Relaxed crystal structures

La2Ni4GaGe3 (P-4m2), relaxed in r2SCAN:
{"group": "P-4m2", "cell": {"a": 4.189, "c": 9.744}, "sites": [["La", "2g", 0, 0.5, 0.2481], ["Ni", "1a", 0, 0, 0], ["Ni", "1b", 0.5, 0.5, 0], ["Ni", "2g", 0, 0.5, 0.6275], ["Ga", "1c", 0.5, 0.5, 0.5], ["Ge", "1d", 0, 0, 0.5], ["Ge", "2g", 0, 0.5, 0.8765]]}

LiLa2Ni4Ge3 (P-4m2), relaxed in r2SCAN:
{"group": "P-4m2", "cell": {"a": 4.164, "c": 9.764}, "sites": [["Li", "1a", 0, 0, 0], ["La", "2g", 0, 0.5, 0.2514], ["Ni", "1c", 0.5, 0.5, 0.5], ["Ni", "1d", 0, 0, 0.5], ["Ni", "2g", 0, 0.5, 0.8703], ["Ge", "1b", 0.5, 0.5, 0], ["Ge", "2g", 0, 0.5, 0.6247]]}

La2Ni4Sn3Ge (P-4m2), relaxed in r2SCAN:
{"group": "P-4m2", "cell": {"a": 4.417, "c": 10.044}, "sites": [["La", "2g", 0, 0.5, 0.2499], ["Ni", "1a", 0, 0, 0], ["Ni", "1b", 0.5, 0.5, 0], ["Ni", "2g", 0, 0.5, 0.6177], ["Ge", "1c", 0.5, 0.5, 0.5], ["Sn", "1d", 0, 0, 0.5], ["Sn", "2g", 0, 0.5, 0.8732]]}

La2Ni4AgGe3 (P-4m2), relaxed in r2SCAN:
{"group": "P-4m2", "cell": {"a": 4.236, "c": 9.717}, "sites": [["La", "2g", 0, 0.5, 0.2454], ["Ni", "1a", 0, 0, 0], ["Ni", "1b", 0.5, 0.5, 0], ["Ni", "2g", 0, 0.5, 0.6367], ["Ag", "1c", 0.5, 0.5, 0.5], ["Ge", "1d", 0, 0, 0.5], ["Ge", "2g", 0, 0.5, 0.8796]]}
